Relaxed point defects in GeAs4Se8 (F-43m)

Each is one defect in a periodic cell, named by the atoms that it adds and removes. Nearby atoms may have rearranged, and its site needn't be the most stable one. Unless it was free, the lattice is the bulk crystal's, which may come from another functional.

Ga in place of one Ge atom (As16GaGe3Se32, charge -1), loosely relaxed in r2SCAN+rVV10:
52
Lattice="0 10.9749 0 -10.9749 0 0 0 0 10.9749" pbc="T T T"
As -9.729 4.198 1.249
As -1.245 6.794 1.246
As -4.184 9.732 1.244
As -6.778 1.247 1.252
Se -4.155 1.304 1.286
Se -6.832 4.143 1.35
Se -1.311 4.155 1.309
Se -9.673 6.823 1.287
Se -6.824 9.665 1.311
Se -9.589 1.388 1.413
Se -4.128 6.848 1.391
Se -1.36 9.617 1.359
Se -6.873 1.359 4.133
Se -9.618 4.103 4.133
Se -1.388 6.848 4.124
Se -4.128 9.587 4.124
Se -9.671 9.688 4.148
As -9.733 1.243 4.207
Se -1.287 1.304 4.154
As -6.749 4.225 4.219
Se -4.184 4.193 4.183
As -4.233 6.742 4.23
Se -6.782 6.791 4.184
As -1.243 9.733 4.178
Ge -5.47 0.012 5.47
Ge -10.965 5.507 5.47
As -1.251 1.247 6.78
Se -9.679 1.298 6.806
Se -1.35 4.144 6.833
Se -6.799 4.176 6.798
As -4.222 4.226 6.751
As -6.75 6.754 6.751
Se -4.184 6.791 6.781
Se -6.832 9.626 6.832
As -9.73 9.725 6.775
Se -1.313 9.666 6.823
Se -4.136 1.358 6.877
Se -9.617 6.84 6.876
Se -1.412 1.39 9.583
Se -4.136 4.103 9.614
Se -6.873 6.839 9.614
Se -9.591 9.568 9.587
As -4.208 1.241 9.73
Se -6.805 1.298 9.678
Se -9.677 4.167 9.676
As -1.249 4.2 9.724
As -9.733 6.767 9.731
Se -1.288 6.823 9.672
As -6.776 9.725 9.726
Se -4.151 9.688 9.67
Ga -10.947 0.037 10.944
Ge -5.47 5.506 10.964

Ga in place of one Ge atom (As16GaGe3Se32, charge +1, atomic moments summing to 1.3 μB), loosely relaxed in r2SCAN+rVV10:
52
Lattice="0 10.9749 0 -10.9749 0 0 0 0 10.9749" pbc="T T T"
As -6.773 1.247 1.252
Se -4.161 1.299 1.283
Se -6.866 4.111 1.315
Se -1.323 4.136 1.317
As -9.73 4.202 1.252
As -1.253 6.738 1.25
Se -9.677 6.816 1.284
Se -6.84 9.654 1.316
As -4.239 9.723 1.25
Se -9.586 1.39 1.399
Se -4.124 6.853 1.365
Se -1.391 9.585 1.398
Se -6.885 1.364 4.135
Se -9.612 4.091 4.135
Se -1.356 6.858 4.113
Se -4.118 9.619 4.113
As -9.723 1.253 4.203
Se -1.277 1.301 4.158
As -6.737 4.239 4.223
Se -4.169 4.201 4.166
As -4.232 6.743 4.226
Se -6.774 6.807 4.166
Se -9.675 9.699 4.158
As -1.251 9.726 4.231
Ge -5.475 0.027 5.482
Ge -10.948 5.501 5.483
As -4.234 4.24 6.737
As -6.736 6.741 6.736
Se -9.673 1.303 6.765
As -1.251 1.253 6.77
Se -6.801 4.175 6.795
Se -4.171 6.805 6.775
As -9.722 9.725 6.77
Se -1.316 9.66 6.835
Se -4.136 1.368 6.893
Se -1.317 4.116 6.865
Se -9.608 6.84 6.894
Se -6.86 9.659 6.864
Se -1.399 1.39 9.58
Se -4.143 4.088 9.601
Se -6.889 6.833 9.601
Se -9.586 9.577 9.58
As -4.205 1.25 9.731
Se -6.769 1.306 9.672
Se -9.67 4.206 9.672
As -1.248 4.207 9.721
As -9.727 6.771 9.732
Se -1.281 6.821 9.674
As -6.77 9.728 9.72
Se -4.155 9.696 9.674
Ga -10.964 0.013 10.963
Ge -5.483 5.494 10.95

Ga in place of one Ge atom (As16GaGe3Se32, atomic moments summing to 0.7 μB), loosely relaxed in r2SCAN+rVV10:
52
Lattice="0 10.9749 0 -10.9749 0 0 0 0 10.9749" pbc="T T T"
As -4.214 9.732 1.249
As -6.78 1.244 1.255
Se -4.164 1.302 1.286
Se -6.851 4.124 1.33
Se -1.318 4.144 1.314
As -9.732 4.198 1.254
Se -9.674 6.814 1.288
As -1.245 6.763 1.25
Se -6.834 9.658 1.315
Se -9.583 1.394 1.406
Se -4.118 6.858 1.376
Se -1.384 9.595 1.352
Se -6.879 1.362 4.131
Se -9.614 4.098 4.131
Se -1.375 6.853 4.119
Se -4.123 9.601 4.119
As -9.728 1.248 4.211
Se -1.285 1.303 4.155
As -6.747 4.228 4.227
Se -4.181 4.2 4.18
As -4.228 6.746 4.229
Se -6.775 6.794 4.18
Se -9.672 9.691 4.154
As -1.246 9.73 4.198
Ge -5.472 0.02 5.471
Ge -10.956 5.505 5.472
As -4.228 4.228 6.746
As -6.748 6.748 6.746
As -1.25 1.249 6.771
Se -9.676 1.301 6.793
Se -1.336 4.142 6.849
Se -6.801 4.174 6.799
Se -4.184 6.792 6.775
Se -6.835 9.64 6.849
As -9.727 9.726 6.768
Se -1.315 9.662 6.821
Se -4.136 1.355 6.89
Se -9.621 6.84 6.889
Se -1.406 1.386 9.582
Se -4.138 4.098 9.613
Se -6.878 6.838 9.613
Se -9.591 9.571 9.582
Se -6.782 1.304 9.675
As -4.206 1.251 9.73
Se -9.671 4.193 9.675
As -1.248 4.199 9.72
As -9.724 6.77 9.732
Se -1.275 6.819 9.673
As -6.779 9.727 9.721
Se -4.158 9.701 9.672
Ga -10.948 0.029 10.951
Ge -5.473 5.503 10.963

One interstitial H atom (As16Ge4HSe32, charge +1), loosely relaxed in r2SCAN+rVV10:
53
Lattice="0 10.9749 0 -10.9749 0 0 0 0 10.9749" pbc="T T T"
As -6.618 1.297 1.226
Se -9.671 1.198 1.321
Se -4.14 1.316 1.294
Se -6.828 4.154 1.337
Se -1.314 4.178 1.327
As -9.7 4.386 1.279
Se -9.672 6.824 1.31
As -1.321 6.75 1.252
Se -1.385 9.567 1.349
Se -6.766 9.664 1.306
As -4.206 9.697 1.256
Se -4.129 6.853 1.386
H -9.08 10.888 1.848
Se -6.874 1.362 4.118
Se -9.635 4.123 4.135
Se -1.405 6.87 4.14
Se -4.121 9.584 4.133
Se -1.326 1.329 4.217
As -6.729 4.238 4.239
Se -4.178 4.19 4.179
Se -6.789 6.802 4.179
Se -9.674 9.686 4.218
As -9.759 1.302 4.342
As -4.244 6.739 4.251
As -1.265 9.722 4.288
Ge -5.48 0.016 5.458
Ge -0.012 5.518 5.483
As -4.228 4.244 6.748
As -6.727 6.751 6.744
Se -9.665 1.344 6.801
As -1.297 1.276 6.756
Se -6.804 4.173 6.807
Se -4.174 6.805 6.792
Se -6.827 9.626 6.839
As -9.709 9.71 6.757
Se -1.323 9.661 6.826
Se -4.119 1.357 6.877
Se -1.36 4.152 6.854
Se -9.628 6.874 6.888
Se -6.743 1.322 9.637
Se -1.376 1.382 9.621
Se -4.112 4.108 9.605
Se -6.872 6.864 9.603
Se -9.605 9.542 9.584
As -4.22 1.253 9.675
Se -9.659 4.202 9.669
As -1.242 4.265 9.735
As -9.735 6.736 9.666
Se -1.318 6.799 9.657
As -6.688 9.721 9.704
Se -4.156 9.668 9.654
Ge -0.099 10.846 10.846
Ge -5.469 5.506 10.933

One interstitial H atom (As16Ge4HSe32, charge -1), loosely relaxed in r2SCAN+rVV10:
53
Lattice="0 10.9749 0 -10.9749 0 0 0 0 10.9749" pbc="T T T"
Se -6.539 4.347 0.977
As -6.642 1.261 1.139
Se -4.123 1.331 1.228
As -9.834 4.309 1.235
As -1.356 6.809 1.247
Se -1.334 4.174 1.332
Se -9.657 6.831 1.284
As -4.197 9.645 1.256
Se -1.358 9.608 1.347
Se -6.799 9.694 1.323
Se -9.617 1.36 1.368
Se -4.036 6.946 1.699
H -5.429 4.121 1.916
Se -6.845 1.354 4.14
Se -4.096 9.585 4.144
As -9.703 1.259 4.234
Se -1.287 1.326 4.174
Se -9.631 4.151 4.172
Se -4.164 4.226 4.164
Se -6.751 6.828 4.189
Se -1.391 6.89 4.167
Se -9.648 9.689 4.17
As -1.25 9.73 4.229
As -4.22 6.74 4.324
As -6.71 4.315 4.386
Ge -5.457 0.006 5.461
Ge -10.966 5.551 5.501
As -1.244 1.238 6.745
As -9.719 9.721 6.746
Se -9.652 1.323 6.789
Se -1.312 9.659 6.806
Se -4.088 1.319 6.863
Se -6.807 4.171 6.853
As -4.167 4.249 6.876
Se -1.365 4.159 6.875
As -6.711 6.826 6.864
Se -9.642 6.897 6.901
Se -6.821 9.603 6.86
Se -4.187 6.781 7.077
Se -3.984 3.775 9.481
Se -7.165 6.928 9.535
Se -6.712 1.312 9.607
Se -1.363 1.324 9.587
Se -9.622 9.589 9.594
As -4.167 1.119 9.66
Se -9.62 4.235 9.679
As -1.328 4.253 9.652
As -9.793 6.761 9.732
Se -1.549 6.78 9.687
Se -4.187 9.401 9.688
As -6.723 9.638 9.698
Ge -5.059 5.889 10.549
Ge -10.94 0.009 10.958

One Se vacancy (As16Ge4Se31), relaxed in r2SCAN+rVV10:
51
Lattice="0 10.9749 0 -10.9749 0 0 0 0 10.9749" pbc="T T T"
As -6.625 1.211 1.257
Se -1.308 4.143 1.335
As -9.759 4.344 1.257
As -1.319 6.867 1.314
Se -1.389 9.581 1.34
Se -6.826 9.662 1.335
As -4.102 9.651 1.314
Se -4.169 1.314 1.361
Se -6.804 4.166 1.367
Se -9.656 6.8 1.361
Se -4.116 6.854 1.418
Se -1.26 1.34 4.11
Se -9.63 9.71 4.11
As -1.169 9.801 4.132
Se -6.807 1.353 4.167
Se -9.618 4.163 4.167
Se -4.162 4.194 4.196
As -6.72 4.251 4.248
Se -6.777 6.808 4.197
Se -1.393 6.904 4.166
Se -4.066 9.578 4.166
As -9.72 1.251 4.281
As -4.225 6.746 4.268
Ge 0 5.538 5.495
Ge -5.433 10.971 5.495
Se -9.593 1.377 6.729
As -1.27 1.308 6.831
Se -6.79 4.181 6.828
As -4.208 4.262 6.772
As -6.708 6.763 6.772
Se -4.154 6.816 6.818
As -9.662 9.7 6.83
Se -4.067 1.357 6.924
Se -1.353 4.197 6.883
Se -9.613 6.904 6.924
Se -6.774 9.617 6.883
Se -1.284 9.686 6.856
Se -1.324 1.377 9.547
Se -9.591 9.645 9.547
Se -4.1 4.11 9.621
Se -6.859 6.87 9.621
Se -6.75 1.304 9.679
As -4.112 1.252 9.685
Se -9.666 4.22 9.679
Se -1.342 6.844 9.694
As -9.717 6.858 9.685
Se -4.125 9.628 9.695
Ge -1.11 9.857 9.693
As -1.215 4.268 9.776
As -6.701 9.755 9.777
Ge -5.476 5.493 10.958

Ge in place of one As atom (As15Ge5Se32, atomic moments summing to 0.7 μB), loosely relaxed in r2SCAN+rVV10:
52
Lattice="0 10.9749 0 -10.9749 0 0 0 0 10.9749" pbc="T T T"
Ge -5.481 5.495 0.042
As -6.75 1.255 1.25
As -9.72 4.225 1.249
Se -4.185 1.313 1.301
Se -1.313 4.169 1.318
As -1.248 6.744 1.268
Se -9.662 6.791 1.301
Se -1.351 9.625 1.346
Se -6.806 9.662 1.318
As -4.231 9.728 1.269
Se -9.622 1.354 1.382
Se -6.841 4.135 1.434
Se -4.131 6.845 1.429
Se -6.85 1.437 4.113
Se -9.538 4.125 4.113
Se -1.343 6.847 4.13
Se -4.128 9.633 4.13
As -9.721 1.254 4.215
Se -1.291 1.312 4.171
Se -4.16 4.214 4.215
Se -6.762 6.816 4.215
Se -9.663 9.684 4.171
As -1.258 9.718 4.23
Ge -6.741 4.235 4.264
As -4.231 6.744 4.253
Ge -5.47 0.064 5.476
Ge -10.911 5.505 5.475
As -1.238 1.276 6.739
As -9.7 9.736 6.739
Se -9.652 1.324 6.773
As -4.223 4.247 6.763
Se -1.313 4.155 6.839
As -6.729 6.754 6.763
Se -4.166 6.809 6.8
Se -6.82 9.662 6.839
Se -1.304 9.671 6.8
Se -4.117 1.387 6.885
Se -6.778 4.198 6.853
Se -9.589 6.859 6.885
Se -1.394 1.356 9.609
Se -9.62 9.582 9.609
Se -6.787 1.312 9.669
As -4.238 1.26 9.728
Se -4.131 4.105 9.658
Se -9.663 4.188 9.668
As -1.254 4.24 9.712
As -9.716 6.738 9.728
Se -6.871 6.845 9.658
Se -1.292 6.794 9.671
As -6.736 9.721 9.712
Se -4.182 9.683 9.671
Ge -10.968 0.009 10.95

One interstitial As atom (As17Ge4Se32, charge +1), loosely relaxed in r2SCAN+rVV10:
53
Lattice="0 10.9749 0 -10.9749 0 0 0 0 10.9749" pbc="T T T"
As -6.871 1.274 1.227
As -9.619 4.237 1.229
Se -1.352 3.98 1.349
Se -6.904 4.193 1.334
Se -9.678 6.787 1.323
As -1.255 6.895 1.252
Se -1.287 9.324 1.296
As -4.267 9.633 1.25
Se -6.81 9.678 1.298
Se -9.291 1.299 1.382
Se -4.032 1.343 1.358
Se -4.208 6.901 1.382
As -1.579 1.559 1.551
Se -1.35 1.332 4.01
Se -9.667 9.672 4.136
Se -6.919 1.373 4.16
Se -9.6 4.125 4.16
Se -4.187 4.204 4.189
Se -6.808 6.835 4.176
Se -1.376 6.895 4.2
Se -4.158 9.59 4.154
As -9.652 1.24 4.26
As -6.766 4.274 4.272
As -4.277 6.76 4.275
As -1.243 9.623 4.253
Ge -5.498 0.019 5.501
Ge -10.914 5.535 5.519
As -6.746 6.783 6.748
As -9.682 9.718 6.729
Se -9.651 1.32 6.83
Se -6.825 4.191 6.825
As -4.272 4.278 6.77
Se -4.175 6.837 6.81
Se -1.3 9.67 6.806
As -1.23 1.261 6.865
Se -4.161 1.373 6.924
Se -1.331 4.19 6.903
Se -9.581 6.885 6.921
Se -6.857 9.616 6.858
Se -1.389 1.306 9.294
Se -9.518 9.438 9.5
Se -6.841 1.321 9.648
Se -4.164 4.132 9.601
As -1.23 4.242 9.614
Se -6.922 6.888 9.579
As -4.277 1.25 9.655
Se -9.657 4.112 9.654
As -9.719 6.71 9.717
Se -1.324 6.79 9.674
As -6.741 9.717 9.677
Se -4.153 9.682 9.669
Ge -5.522 5.542 10.918
Ge -10.854 10.904 10.855

One interstitial Se atom (As16Ge4Se33), loosely relaxed in r2SCAN+rVV10:
53
Lattice="0 10.9749 0 -10.9749 0 0 0 0 10.9749" pbc="T T T"
Ge -10.867 0.041 0.03
Se -7.264 4.53 0.378
As -4.21 9.558 1.234
Se -1.438 4.205 1.339
As -9.922 4.276 1.292
Se -9.783 6.837 1.319
Se -4.206 6.825 1.335
As -1.326 6.821 1.269
Se -6.721 9.559 1.299
Se -3.996 1.13 1.396
Se -9.556 1.402 1.433
Se -1.282 9.621 1.353
As -6.474 1.247 1.492
Se -5.694 3.769 1.918
Se -9.6 4.088 4.085
Se -6.727 6.646 4.056
As -9.717 1.237 4.208
Se -6.795 1.252 4.191
Se -1.247 1.303 4.197
Se -1.352 6.833 4.156
Se -4.056 9.495 4.151
Se -9.593 9.666 4.18
As -6.611 4.088 4.279
As -4.213 6.619 4.31
As -1.195 9.689 4.256
Se -4.078 4.061 4.385
Ge -10.908 5.476 5.482
Ge -5.344 10.927 5.521
As -6.777 6.724 6.662
As -9.62 9.764 6.731
Se -9.585 1.321 6.802
As -1.171 1.252 6.795
Se -4.164 6.8 6.795
Se -6.795 9.639 6.83
Se -1.245 9.656 6.828
Se -1.315 4.145 6.864
Se -9.571 6.838 6.878
Se -4.058 1.336 6.957
As -4.29 4.231 6.981
Se -6.794 4.218 7.064
Se -6.929 7.236 9.336
Se -1.301 1.368 9.641
Se -9.798 4.21 9.638
Se -4.082 4.302 9.619
Se -9.534 9.623 9.639
Se -4.123 9.719 9.631
As -1.338 4.281 9.682
As -9.848 6.764 9.71
Se -1.398 6.844 9.655
As -6.73 9.919 9.717
As -4.173 1.225 9.788
Se -6.657 1.488 9.808
Ge -5.503 5.922 10.599

One interstitial Se atom (As16Ge4Se33, charge +2), loosely relaxed in r2SCAN+rVV10:
53
Lattice="0 10.9749 0 -10.9749 0 0 0 0 10.9749" pbc="T T T"
As -6.793 1.254 1.108
Se -4.079 1.4 1.117
As -4.226 9.679 1.114
As -9.682 4.266 1.224
As -1.225 6.779 1.223
Se -9.526 1.358 1.349
Se -6.81 4.173 1.312
Se -1.292 4.196 1.287
Se -9.635 6.825 1.286
Se -6.805 9.653 1.288
Se -1.312 9.653 1.308
Se -4.124 6.93 1.355
Se -3.495 1.982 3.489
Se -1.1 1.397 4.074
Se -9.531 4.135 4.116
Se -4.093 4.392 4.082
Se -1.356 6.933 4.115
Se -6.934 1.3 4.181
As -6.783 4.382 4.217
Se -6.859 6.894 4.205
Se -4.186 9.526 4.181
Se -9.566 9.601 4.2
As -1.106 9.684 4.217
As -9.424 1.12 4.364
As -4.364 7.033 4.357
Ge -10.933 5.532 5.423
Ge -5.561 10.897 5.561
As -1.102 1.26 6.782
Se -6.805 4.199 6.802
Se -1.313 4.176 6.805
As -4.222 4.381 6.776
As -6.836 6.739 6.839
As -9.722 9.62 6.835
Se -1.29 9.655 6.802
Se -9.565 1.282 6.858
Se -4.178 1.308 6.931
Se -9.607 6.857 6.899
Se -4.206 6.893 6.854
Se -6.899 9.56 6.905
As -4.357 1.134 9.421
Se -1.349 1.362 9.516
Se -4.121 4.134 9.523
Se -6.856 1.282 9.567
Se -9.635 4.199 9.633
Se -1.288 6.826 9.632
Se -6.897 6.856 9.602
Se -9.602 9.558 9.595
Se -4.201 9.607 9.571
As -1.222 4.268 9.674
As -9.735 6.725 9.731
As -6.826 9.626 9.713
Ge -10.93 0.051 10.921
Ge -5.429 5.526 10.931

One interstitial Se atom (As16Ge4Se33, charge +1, atomic moments summing to 0.7 μB), loosely relaxed in r2SCAN+rVV10:
53
Lattice="0 10.9749 0 -10.9749 0 0 0 0 10.9749" pbc="T T T"
Ge -10.887 0.031 0.014
Se -7.198 4.576 0.528
As -4.201 9.557 1.202
As -9.942 4.244 1.312
Se -1.429 4.19 1.333
Se -9.762 6.828 1.33
As -1.287 6.834 1.265
Se -4.185 6.883 1.278
Se -6.747 9.552 1.288
Se -1.301 9.601 1.345
Se -4.047 1.138 1.389
Se -9.57 1.371 1.437
As -6.56 1.138 1.453
Se -5.609 3.715 1.94
Se -9.583 4.085 4.116
Se -6.732 6.648 4.059
Se -4.06 9.508 4.147
As -9.724 1.236 4.228
Se -6.805 1.26 4.195
Se -1.251 1.305 4.198
Se -1.351 6.84 4.156
Se -9.599 9.669 4.184
As -4.219 6.663 4.308
As -1.195 9.692 4.266
As -6.622 4.078 4.367
Se -4.079 4.091 4.395
Ge -10.905 5.491 5.484
Ge -5.343 10.942 5.524
As -6.784 6.773 6.651
As -9.645 9.76 6.737
Se -9.592 1.323 6.805
As -1.176 1.257 6.792
Se -4.149 6.835 6.776
Se -6.787 9.638 6.845
Se -1.252 9.658 6.831
Se -1.314 4.16 6.882
Se -9.563 6.849 6.885
Se -4.063 1.359 6.955
Se -6.784 4.227 7.039
As -4.257 4.274 6.969
Se -6.949 7.202 9.328
Se -1.327 1.362 9.639
Se -4.072 4.29 9.595
Se -1.375 6.842 9.649
Se -9.552 9.607 9.628
Se -4.128 9.715 9.616
Se -9.756 4.194 9.655
As -1.29 4.268 9.668
As -9.845 6.755 9.717
As -6.755 9.898 9.663
As -4.192 1.218 9.776
Se -6.694 1.468 9.793
Ge -5.475 5.922 10.557

One Ge vacancy (As16Ge3Se32, charge -2), loosely relaxed in r2SCAN+rVV10:
51
Lattice="0 10.9749 0 -10.9749 0 0 0 0 10.9749" pbc="T T T"
Ge -5.477 5.497 0.042
Se -9.458 1.515 1.161
Se -1.482 9.494 1.155
Se -3.928 1.22 1.328
As -6.943 1.278 1.329
Se -1.233 3.917 1.338
As -9.693 4.032 1.33
Se -9.75 7.041 1.327
Se -7.054 9.739 1.337
Se -6.805 4.169 1.442
As -1.272 6.944 1.352
As -4.027 9.7 1.352
Se -4.162 6.81 1.466
Se -1.284 1.294 3.938
Se -9.678 9.688 3.936
As -1.194 9.774 4.019
As -9.77 1.198 4.064
Se -6.894 1.379 4.143
Se -9.594 4.08 4.143
Se -1.389 6.88 4.134
Se -4.091 9.583 4.133
Se -4.17 4.178 4.21
Se -6.798 6.806 4.21
As -6.752 4.226 4.275
As -4.244 6.732 4.254
Ge -5.471 0.009 5.449
Ge -10.963 5.501 5.451
Se -9.68 1.301 6.647
Se -1.333 9.648 6.649
As -4.185 4.209 6.743
As -6.765 6.793 6.746
As -1.231 1.184 6.84
Se -6.793 4.181 6.838
Se -1.352 4.154 6.814
Se -4.18 6.795 6.812
Se -6.817 9.623 6.814
Se -4.155 1.355 6.861
Se -9.621 6.818 6.863
As -9.805 9.755 6.859
Se -0.902 0.83 9.382
Se -10.16 10.09 9.385
Se -6.633 1.368 9.693
Se -4.088 4.085 9.706
Se -9.605 4.338 9.693
Se -1.359 6.676 9.701
Se -6.888 6.885 9.704
Se -4.295 9.614 9.701
As -4.158 1.206 9.872
As -1.227 4.198 9.874
As -9.767 6.81 9.869
As -6.771 9.748 9.872

One Ge vacancy (As16Ge3Se32), loosely relaxed in r2SCAN+rVV10:
51
Lattice="0 10.9749 0 -10.9749 0 0 0 0 10.9749" pbc="T T T"
Ge -5.403 5.453 0.024
Se -9.567 1.391 1.178
Se -1.249 4.131 1.247
As -9.695 4.21 1.241
As -6.732 1.175 1.287
As -1.285 6.824 1.297
Se -9.703 6.888 1.349
Se -6.886 9.623 1.342
Se -4.108 1.238 1.352
Se -6.766 4.101 1.376
Se -4.077 6.795 1.434
As -4.005 9.679 1.393
Se -1.423 9.657 1.433
Se -9.658 4.023 4.046
As -1.394 9.672 3.997
Se -1.364 1.229 4.121
Se -6.878 1.284 4.091
Se -1.438 6.788 4.077
Se -4.12 9.499 4.108
As -9.819 1.167 4.226
Se -4.182 4.091 4.178
As -6.741 4.163 4.227
As -4.214 6.619 4.208
Se -6.786 6.734 4.168
Se -9.731 9.537 4.166
Ge -0.034 5.446 5.405
Ge -5.469 10.929 5.457
As -9.887 9.503 6.613
As -1.293 1.165 6.747
Se -9.663 1.302 6.656
As -4.23 4.162 6.736
As -6.689 6.766 6.689
Se -6.802 4.118 6.795
Se -1.385 4.094 6.765
Se -4.171 6.735 6.782
Se -9.685 6.843 6.802
Se -6.785 9.521 6.777
Se -4.102 1.282 6.867
Se -1.353 9.612 6.9
Se -1.18 1.396 9.576
Se -9.593 4.415 9.588
Se -6.644 1.311 9.655
Se -4.042 4.03 9.652
As -1.247 4.209 9.696
Se -6.796 6.852 9.674
Se -1.344 6.881 9.712
Se -4.169 9.548 9.716
As -4.219 1.17 9.806
As -9.823 6.839 9.826
Se -9.941 0.718 9.936
As -6.613 9.518 9.87

One Ge vacancy (As16Ge3Se32, charge +2), loosely relaxed in r2SCAN+rVV10:
51
Lattice="0 10.9749 0 -10.9749 0 0 0 0 10.9749" pbc="T T T"
Se -10.04 10.441 1.069
As -6.661 1.308 1.324
Se -1.345 4.093 1.289
As -1.302 6.782 1.32
Se -1.205 9.491 1.337
Se -6.696 9.628 1.347
As -4.273 9.677 1.294
Se -4.262 1.347 1.384
Se -6.798 4.133 1.373
As -9.821 4.26 1.375
Se -9.701 6.686 1.407
Se -4.139 6.879 1.4
Se -1.341 1.273 4.112
Se -6.828 1.365 4.114
Se -9.668 4.089 4.066
Se -1.43 6.854 4.14
Se -4.096 9.599 4.134
As -9.821 1.229 4.159
As -6.691 4.249 4.222
Se -4.163 4.198 4.178
As -4.242 6.736 4.246
Se -6.777 6.804 4.18
As -1.36 9.688 4.243
Se -9.687 9.585 4.266
Ge -5.411 0.066 5.507
Ge -0.017 5.522 5.462
Se -9.615 1.403 6.575
As -1.217 1.341 6.748
As -9.811 9.659 6.699
Se -6.788 4.181 6.816
Se -1.371 4.167 6.834
As -4.205 4.257 6.753
As -6.698 6.731 6.764
Se -4.167 6.815 6.799
Se -1.338 9.706 6.825
Se -4.033 1.384 6.923
Se -9.672 6.922 6.896
Se -6.776 9.651 6.867
Se -0.893 1.396 9.502
Se -6.588 1.403 9.605
Se -4.071 4.107 9.623
Se -9.643 4.37 9.594
Se -6.86 6.879 9.613
Se -4.252 9.648 9.643
As -6.664 9.756 9.592
As -4.161 1.318 9.72
As -1.21 4.191 9.723
As -9.805 6.777 9.719
Se -1.365 6.753 9.723
Se -9.931 0.045 9.781
Ge -5.466 5.503 10.95

One Ge vacancy (As16Ge3Se32, charge +4), relaxed in r2SCAN+rVV10:
51
Lattice="0 10.9749 0 -10.9749 0 0 0 0 10.9749" pbc="T T T"
Ge -5.368 5.462 0.008
As -1.427 6.517 1.078
Se -1.428 9.135 1.196
As -4.389 9.962 1.241
Se -3.952 6.904 1.319
Se -4.291 1.496 1.418
As -6.681 1.57 1.414
Se -6.79 4.215 1.43
Se -6.771 9.785 1.374
Se -1.424 4.094 1.49
Se -9.649 6.489 1.494
Se -10.194 9.506 1.494
As -10.001 4.103 1.705
As -10.002 1.21 3.944
Se -9.774 9.659 3.879
Se -1.494 1.329 3.978
Se -1.388 6.928 4.126
Se -6.916 1.52 4.176
Se -9.637 4.146 4.207
As -6.594 4.312 4.238
Se -4.107 4.271 4.23
Se -6.737 6.904 4.22
Se -4.218 9.705 4.205
As -1.68 9.853 4.294
As -4.122 6.77 4.368
Ge -10.926 5.724 5.495
Ge -5.534 0.201 5.586
Se -9.624 1.384 6.348
As -6.765 6.826 6.712
Se -1.366 9.737 6.774
As -9.741 9.763 6.796
As -1.128 1.268 6.864
Se -1.267 4.227 6.854
Se -6.795 4.265 6.851
As -4.295 4.364 6.893
Se -4.155 6.897 6.867
Se -6.864 9.745 6.931
Se -4.064 1.468 6.964
Se -9.585 6.99 6.983
Se -9.832 10.274 9.24
Se -0.533 1.028 9.318
As -0.89 4.191 9.309
As -4.255 1.405 9.577
Se -6.678 1.52 9.62
Se -4.015 4.139 9.588
Se -9.428 4.23 9.551
Se -1.236 6.599 9.604
Se -4.357 9.748 9.652
As -6.798 9.964 9.687
Se -6.802 6.92 9.76
As -9.383 6.599 9.905

One Ge vacancy (As16Ge3Se32, charge -1, atomic moments summing to 0.7 μB), relaxed in r2SCAN+rVV10:
51
Lattice="0 10.9749 0 -10.9749 0 0 0 0 10.9749" pbc="T T T"
Ge -5.48 5.492 0.041
Se -9.453 1.518 1.13
Se -1.489 9.482 1.178
As -6.928 1.283 1.306
Se -1.238 3.938 1.348
As -9.691 4.045 1.304
Se -7.033 9.736 1.349
Se -3.94 1.21 1.354
Se -6.824 4.151 1.428
As -1.291 6.944 1.376
Se -9.763 7.029 1.356
As -4.028 9.682 1.376
Se -4.165 6.807 1.47
Se -1.314 1.297 4.008
Se -9.677 9.659 4.012
As -9.752 1.219 4.068
Se -6.902 1.381 4.126
Se -9.593 4.073 4.125
Se -1.403 6.874 4.139
Se -4.101 9.57 4.138
As -1.24 9.732 4.055
Se -4.173 4.172 4.206
Se -6.804 6.802 4.206
As -6.752 4.225 4.274
As -4.257 6.718 4.255
Ge -5.48 0.015 5.444
Ge -10.958 5.495 5.445
Se -9.666 1.312 6.625
Se -1.321 9.657 6.642
As -1.23 1.222 6.729
As -4.194 4.207 6.739
As -6.768 6.782 6.741
As -9.761 9.753 6.739
Se -4.139 1.349 6.844
Se -1.348 4.139 6.805
Se -6.799 4.177 6.832
Se -9.626 6.835 6.847
Se -4.184 6.791 6.806
Se -6.835 9.627 6.806
Se -0.808 0.852 9.399
Se -10.128 10.181 9.401
Se -6.61 1.362 9.683
Se -4.087 4.077 9.707
Se -9.612 4.36 9.682
Se -1.381 6.68 9.721
Se -6.895 6.885 9.707
Se -4.292 9.594 9.72
As -4.148 1.198 9.897
As -1.258 4.218 9.888
As -9.776 6.821 9.896
As -6.753 9.718 9.888

One Ge vacancy (As16Ge3Se32, charge +1, atomic moments summing to 0.6 μB), loosely relaxed in r2SCAN+rVV10:
51
Lattice="0 10.9749 0 -10.9749 0 0 0 0 10.9749" pbc="T T T"
Ge -5.417 5.45 0.034
Se -9.573 1.387 1.217
As -6.684 1.15 1.312
Se -1.279 4.128 1.276
As -9.74 4.261 1.297
As -1.329 6.832 1.333
Se -6.842 9.598 1.345
Se -4.101 1.212 1.352
Se -6.804 4.124 1.381
Se -9.698 6.847 1.357
Se -4.081 6.794 1.447
As -4.012 9.632 1.375
Se -1.389 9.59 1.396
Se -9.676 4.031 4.024
As -1.371 9.628 3.997
Se -1.357 1.208 4.102
Se -6.856 1.263 4.072
Se -1.45 6.792 4.079
Se -4.103 9.479 4.097
As -9.809 1.151 4.216
Se -4.187 4.083 4.185
As -6.731 4.157 4.233
As -4.227 6.622 4.221
Se -6.786 6.728 4.172
Se -9.71 9.53 4.161
Ge -0.038 5.45 5.418
Ge -5.455 10.907 5.45
Se -9.651 1.308 6.622
As -9.865 9.508 6.6
As -1.317 1.144 6.687
As -4.237 4.159 6.733
As -6.692 6.765 6.692
Se -6.802 4.111 6.8
Se -1.384 4.126 6.806
Se -4.175 6.729 6.782
Se -9.685 6.867 6.798
Se -6.78 9.505 6.776
Se -4.078 1.262 6.856
Se -1.347 9.598 6.853
Se -6.622 1.306 9.647
Se -1.218 1.405 9.576
Se -9.596 4.449 9.592
Se -4.025 4.032 9.67
As -1.294 4.262 9.735
Se -1.356 6.849 9.7
Se -6.796 6.865 9.677
Se -4.169 9.528 9.704
As -4.221 1.147 9.801
As -9.819 6.834 9.817
Se -9.939 1.034 9.931
As -6.605 9.508 9.856
